Relaxed surfaces of KNaNbOF5 (Pna21)

Miller indices refer to the conventional cell with roughly a = 11.9 Å, b = 5.9 Å, c = 8.1 Å. A slab's termination, or an adsorbate's site, needn't be the most stable one. Unless it was free, the lattice is the bulk crystal's, which may come from another functional.

A (110) slab (40 F, 8 K, 8 Na, 8 Nb and 8 O atoms), relaxed in r2SCAN:
72
Lattice="8.1435 0 0 0 13.2186 0 0 0 26.61" pbc="T T F"
F 2.441 7.785 7.739
K 0.044 4.511 8.336
K 0.211 10.924 8.602
O 1.419 0.01 8.698
F 0.135 8.283 9.122
F 1.604 2.748 9.318
F 6.402 3.219 9.546
Nb 2.006 7.752 9.594
F 2.236 9.819 9.568
F 3.784 1.149 9.775
O 1.601 6.055 9.755
Na 6.117 8.003 9.793
F 5.938 10.339 9.767
F 6.506 5.829 9.93
Nb 1.875 0.955 10.084
F 3.905 7.647 10.068
Na 5.966 1.196 10.283
F 4.206 4.423 10.591
F 0.031 0.992 10.798
Na 2.047 4.234 11.117
Nb 6.013 4.44 11.238
F 7.995 10.894 11.27
F 2.317 12.739 11.334
F 1.704 8.198 11.518
F 7.928 4.117 11.557
O 5.712 12.524 11.559
Na 2.06 10.56 11.687
Nb 6.076 10.822 11.677
F 2.193 2.122 11.844
F 6.367 8.719 11.836
F 5.721 2.678 12.082
F 4.253 10.247 12.055
O 5.767 5.478 12.621
K 4.097 7.663 12.922
F 2.492 5.239 13.059
K 4.03 0.832 13.26
K 8.102 1.91 13.35
F 6.563 10.722 13.55
K 0.025 8.298 13.688
O 1.695 10.483 13.989
F 1.649 0.064 14.528
F 0.181 5.714 14.555
F 6.265 0.62 14.766
F 2.295 7.242 14.774
Nb 2.004 5.139 14.933
Na 6.132 5.401 14.923
O 1.64 3.437 15.051
F 5.776 7.763 15.092
F 3.856 11.845 15.053
F 6.389 3.222 15.276
F 3.924 5.067 15.34
Nb 1.941 11.521 15.372
Na 6.119 11.727 15.493
F 4.103 1.75 15.812
F 0.134 11.538 16.019
Na 1.894 1.546 16.327
Nb 5.946 1.787 16.526
F 7.977 8.314 16.542
F 2.434 10.132 16.68
F 7.856 1.593 16.834
F 1.867 5.622 16.843
Na 2.046 7.958 16.817
O 5.673 9.906 16.855
F 6.308 6.142 17.042
Nb 6.078 8.209 17.016
F 2.33 12.742 17.064
F 5.675 13.213 17.292
F 4.207 7.678 17.488
O 5.49 2.732 17.912
K 4.283 5.037 18.008
K 4.116 11.451 18.274
F 6.513 8.176 18.871

A (001) slab (40 F, 8 K, 8 Na, 8 Nb and 8 O atoms), relaxed in r2SCAN with the first 32 atoms held:
72
Lattice="5.8839 0 0 0 11.8369 0 0 0 31.8469" pbc="T T F"
F 4.207 0.553 13.521
O 3.518 3.303 13.472
F 4.619 6.471 13.521
O 5.307 9.222 13.472
Nb 2.7 1.798 13.801
Nb 0.242 7.717 13.801
Na 5.585 4.292 13.855
Na 3.241 10.21 13.855
F 1.27 5.882 14.101
F 1.672 11.801 14.101
F 0.959 2.504 14.31
F 1.983 8.423 14.31
F 3.153 1.653 15.701
F 5.673 7.571 15.701
K 5.689 0.476 15.923
K 3.137 6.394 15.923
F 5.019 4.427 16.048
F 3.807 10.345 16.048
O 0.576 2.615 17.544
O 2.366 8.534 17.544
F 1.265 5.366 17.593
F 1.677 11.284 17.593
Na 2.643 1.626 17.927
Nb 5.642 4.12 17.873
Na 0.299 7.545 17.927
Nb 3.184 10.039 17.873
F 4.212 0.036 18.172
F 4.614 5.954 18.172
F 3.901 3.414 18.382
F 4.925 9.332 18.382
F 0.211 4.266 19.773
F 2.731 10.184 19.773
F 5.125 4.757 7.809
K 3.152 6.513 7.938
F 3.808 10.406 7.923
O 0.776 2.907 9.262
O 2.272 8.613 9.267
F 1.261 5.626 9.437
F 1.638 11.36 9.451
Nb 5.675 4.28 9.616
Nb 3.121 10.114 9.672
Na 2.595 1.63 9.788
F 3.938 3.473 9.962
F 4.602 6.12 9.996
Na 0.323 7.693 9.959
F 4.082 0.056 10.178
F 4.835 9.339 10.233
F 0.129 4.371 11.545
F 2.633 10.104 11.6
K 0.176 11.36 11.79
K 2.769 5.431 11.859
F 2.044 1.537 11.981
F 0.918 7.397 12.004
K 0.217 11.244 19.96
K 2.726 5.592 20.071
F 2.052 1.482 20.163
F 0.85 7.701 20.247
F 4.221 0.48 21.527
F 4.627 6.604 21.58
O 3.579 3.237 21.706
Na 3.198 10.034 21.866
Nb 2.742 1.734 21.967
Na 5.596 4.33 21.972
O 5.337 9.363 22.008
Nb 0.225 7.761 22.139
F 1.192 5.915 22.177
F 1.755 11.681 22.244
F 1.011 2.404 22.581
F 1.975 8.447 22.64
K 5.631 11.791 23.689
F 3.325 1.383 23.794
F 5.681 7.434 23.957

A (210) slab (60 F, 12 K, 12 Na, 12 Nb and 12 O atoms), relaxed in r2SCAN:
108
Lattice="8.1435 0 0 0 16.6911 0 0 0 29.3809" pbc="T T F"
F 5.97 11.879 7.814
O 1.774 14.211 8.287
K 0.096 2.399 8.804
F 1.702 0.387 9.125
F 2.444 6.088 9.41
F 5.971 9.458 9.401
Na 1.892 11.939 9.489
F 6.434 0.841 9.613
F 7.929 11.282 9.614
F 3.928 15.487 9.551
F 4.012 11.211 9.65
Nb 5.974 11.518 9.662
Nb 2.01 15.212 9.675
Na 6.131 15.317 9.654
F 0.125 15.182 10.248
O 5.877 13.138 10.33
O 1.623 3.681 10.588
F 6.52 3.268 10.723
F 0.068 5.941 10.835
F 2.326 13.616 10.797
F 4.251 1.755 10.942
K 7.999 8.8 11.039
Nb 1.93 5.334 11.077
K 3.95 9.001 11.06
Na 2.091 1.515 11.366
Na 6.095 5.34 11.354
F 3.837 5.139 11.538
F 6.07 10.742 11.545
Nb 6.057 1.544 11.563
F 2.267 16.024 11.631
F 7.995 1.256 11.745
F 2.116 7.342 11.752
O 1.776 10.713 11.817
F 5.842 16.309 11.896
F 5.81 7.513 12.11
K 4.188 14.285 12.476
K 0.051 15.21 12.887
F 1.648 5.084 13.034
O 5.783 2.097 13.203
F 3.882 11.647 13.344
F 6.335 5.375 13.545
Nb 1.989 11.182 13.491
F 1.643 13.106 13.466
F 2.468 1.766 13.559
F 7.954 7.619 13.666
Na 6.107 11.315 13.673
F 6.35 13.563 13.837
Na 1.999 7.226 14.014
Nb 6.06 7.416 14.081
F 2.539 9.413 14.126
F 0.155 10.857 14.079
K 4.068 4.071 14.193
F 4.215 6.792 14.26
O 5.716 9.09 14.42
O 1.644 16.094 14.961
F 0.144 1.7 15.121
K 8.14 4.421 15.188
Nb 1.988 1.076 15.3
F 4.227 14.326 15.301
F 6.61 15.77 15.255
Na 6.071 1.266 15.367
F 2.278 11.62 15.544
F 3.882 0.873 15.715
Na 2.035 13.868 15.708
F 2.263 3.117 15.836
F 6.54 6.726 15.821
F 5.714 12.077 15.915
Nb 6.061 14.001 15.89
F 7.954 13.536 16.037
O 1.711 6.395 16.178
F 5.719 3.408 16.347
K 4.122 9.973 16.494
K 0.116 10.898 16.905
F 1.738 0.979 17.271
F 1.771 8.874 17.485
F 6.188 1.15 17.629
F 3.923 7.236 17.636
O 5.848 14.47 17.564
F 6.339 9.159 17.75
F 7.909 3.353 17.843
Nb 1.985 6.948 17.818
F 1.999 14.441 17.836
Na 2.023 3.152 18.027
Na 6.163 6.977 18.015
Nb 6.002 3.158 18.304
K 8.022 16.182 18.321
K 3.927 16.383 18.342
F 0.179 6.737 18.439
F 4.14 2.551 18.546
F 6.398 11.567 18.584
F 2.448 5.224 18.658
O 5.694 4.811 18.793
F 4.196 10.001 19.133
O 1.805 12.045 19.051
Na 2.059 9.866 19.727
Nb 6.081 9.971 19.706
Nb 1.902 13.665 19.719
F 8.084 13.972 19.731
F 2.362 7.651 19.768
F 8 9.696 19.83
F 3.858 13.901 19.767
Na 5.963 13.244 19.892
F 6.516 2.404 19.971
F 1.9 15.726 19.979
F 5.773 8.105 20.256
K 4.168 6.093 20.576
O 5.846 10.973 21.094
F 1.899 13.304 21.567

A (310) slab (80 F, 16 K, 16 Na, 16 Nb and 16 O atoms), relaxed in r2SCAN:
144
Lattice="8.1435 0 0 0 21.2531 0 0 0 30.1422" pbc="T T F"
F 5.809 10.455 8.241
F 2.409 4.606 8.546
F 6.119 0.718 8.717
O 1.71 13.891 8.702
F 6.108 18.849 8.909
F 6.198 7.885 9.226
O 1.733 1.944 9.314
F 3.978 20.378 9.502
K 4.09 6.553 9.784
F 7.967 9.835 9.84
Na 1.845 21.065 9.788
Nb 1.956 3.502 10.044
F 0.046 3.979 10.015
Nb 6.009 9.822 10.004
Nb 5.863 20.561 9.998
F 4.095 9.26 10.056
K 4.311 17.087 10.141
F 7.849 20.362 10.117
Na 1.982 9.952 10.226
Na 6.177 2.667 10.316
F 3.991 14.314 10.268
F 3.9 3.324 10.399
Nb 2.063 13.874 10.374
F 2.556 11.993 10.634
K 7.997 17.715 10.637
K 8.011 6.798 10.741
Na 6.127 13.614 10.664
F 1.824 15.838 10.704
O 5.792 11.333 10.885
F 2.12 5.397 11.03
F 0.223 13.494 10.973
F 6.378 15.843 11.198
F 5.611 19.074 11.32
O 5.721 0.39 11.379
F 5.722 5.626 11.583
F 6.314 8.741 11.657
F 1.742 2.921 11.942
F 2.401 20.924 11.938
O 1.708 8.523 12.006
F 6.325 3.131 12.453
F 2.373 13.872 12.512
O 1.706 18.306 12.576
F 4.338 16.454 12.731
K 3.997 1.734 13.044
F 7.922 5.302 13.029
F 5.797 13.996 13.008
Na 2.074 16.013 13.039
K 4.118 11.907 13.097
Na 2.008 4.905 13.186
F 6.844 17.698 13.154
Nb 6.121 15.914 13.334
F 0.088 20.43 13.329
Nb 6.024 5.005 13.413
F 8.007 15.388 13.443
Na 6.042 19.837 13.432
F 4.189 4.343 13.477
Nb 1.931 19.795 13.468
F 3.9 9.165 13.608
K 0.107 12.724 13.635
Nb 2.012 8.679 13.725
Na 6.122 8.748 13.849
F 3.832 19.573 13.842
K 8.137 1.868 13.904
F 1.727 10.628 13.887
F 2.536 6.851 14.103
O 5.734 6.492 14.276
F 0.179 8.339 14.298
F 6.366 10.928 14.335
F 2.17 0.384 14.467
F 5.711 0.63 14.842
F 6.529 3.883 14.933
O 5.721 16.002 15.024
O 1.649 3.776 15.119
F 2.458 15.894 15.209
F 1.639 19.147 15.3
F 6.241 19.394 15.675
F 2.295 8.849 15.808
F 4.25 11.438 15.844
O 1.662 13.286 15.867
F 6.607 12.926 16.039
K 4.065 17.91 16.238
F 7.904 0.205 16.3
F 5.799 9.149 16.255
Na 2.051 11.029 16.294
Nb 6.084 11.099 16.417
K 4.179 7.053 16.507
F 7.972 10.612 16.534
F 3.935 4.39 16.699
Nb 1.953 14.773 16.729
F 0.117 15.435 16.665
Na 1.97 21.194 16.71
Nb 6.003 21.236 16.674
Nb 2.05 3.864 16.808
F 4.159 20.6 16.813
F 2.772 2.079 16.988
K 0.046 7.87 17.045
Na 6.08 14.873 16.956
Na 6.146 3.764 17.104
F 1.725 5.782 17.134
F 3.85 14.475 17.113
K 8.068 18.044 17.098
F 0.266 3.323 17.411
O 5.777 1.471 17.567
F 6.444 5.906 17.63
F 2.254 16.646 17.689
O 5.78 11.255 18.136
F 5.814 16.857 18.201
F 6.472 20.107 18.204
F 2.243 11.037 18.485
F 1.65 14.152 18.559
F 1.539 0.703 18.823
O 1.649 19.388 18.763
F 2.306 3.934 18.944
F 6.192 14.381 19.112
F 4.295 6.283 19.169
O 1.72 8.445 19.258
F 5.895 3.94 19.438
K 3.939 12.98 19.401
K 3.925 2.063 19.505
Na 2.055 6.164 19.478
F 6.627 7.784 19.508
F 7.972 16.453 19.743
Nb 6.135 5.903 19.769
Na 2.105 17.11 19.826
F 8.063 5.464 19.874
Na 6.054 9.825 19.916
K 0.239 2.69 20.001
F 3.777 20.669 20.025
Nb 1.937 9.956 20.138
F 0.023 10.517 20.086
F 4.118 15.798 20.127
Nb 6.028 16.276 20.098
Nb 1.791 20.47 20.144
F 3.895 9.942 20.302
K 0.018 13.224 20.358
Na 5.916 19.966 20.354
F 8.05 20.653 20.64
O 5.805 17.833 20.828
F 2.126 11.892 20.917
F 2.037 0.929 21.234
O 5.782 5.887 21.44
F 2.047 19.06 21.425
F 6.481 15.172 21.596
F 1.737 9.323 21.901
